Relaxed structures from a DFT study of the Σ3 (111)[1-10] symmetric tilt grain boundary in fcc Ag

They can include metastable forms and reference structures, such as a clean host or a free molecule. Learned potentials proposed many of the starting structures, and made any amorphous part.

One form of the boundary (Ag12), relaxed in r2SCAN:
{"group": "P6_3/mmc", "cell": {"a": 2.903, "c": 28.457}, "sites": [["Ag", "2a", 0, 0, 0], ["Ag", "2b", 0, 0, 0.25], ["Ag", "4f", "1/3", "2/3", 0.0833], ["Ag", "4f", "1/3", "2/3", 0.6665]]}

One form of the boundary (Ag12), relaxed in r2SCAN:
{"group": "P6_3mc", "cell": {"a": 2.903, "c": 28.487}, "sites": [["Ag", "2a", 0, 0, 0.1259], ["Ag", "2a", 0, 0, 0.2927], ["Ag", "2b", "1/3", "2/3", 0.0427], ["Ag", "2b", "1/3", "2/3", 0.4594], ["Ag", "2b", "1/3", "2/3", 0.7092], ["Ag", "2b", "1/3", "2/3", 0.8761]]}

One form of the boundary (Ag12), relaxed in r2SCAN:
{"group": "P6_3/mmc", "cell": {"a": 2.903, "c": 9.495}, "sites": [["Ag", "2a", 0, 0, 0], ["Ag", "2d", "1/3", "2/3", 0.75]]}

The cleaved cell (Ag12), relaxed in r2SCAN:
12
Lattice="2.9027 0 0 1.4514 2.5138 0 0 0 41.4573" pbc="T T F"
Ag 2.122 1.253 7.647
Ag 3.576 2.091 10.004
Ag 0.68 0.416 12.382
Ag 2.141 1.255 14.76
Ag 3.607 2.094 17.15
Ag 0.718 0.419 19.527
Ag 2.186 1.258 21.926
Ag 0.749 0.421 24.307
Ag 3.665 2.097 26.696
Ag 2.224 1.259 29.074
Ag 0.779 0.421 31.452
Ag 3.684 2.096 33.811
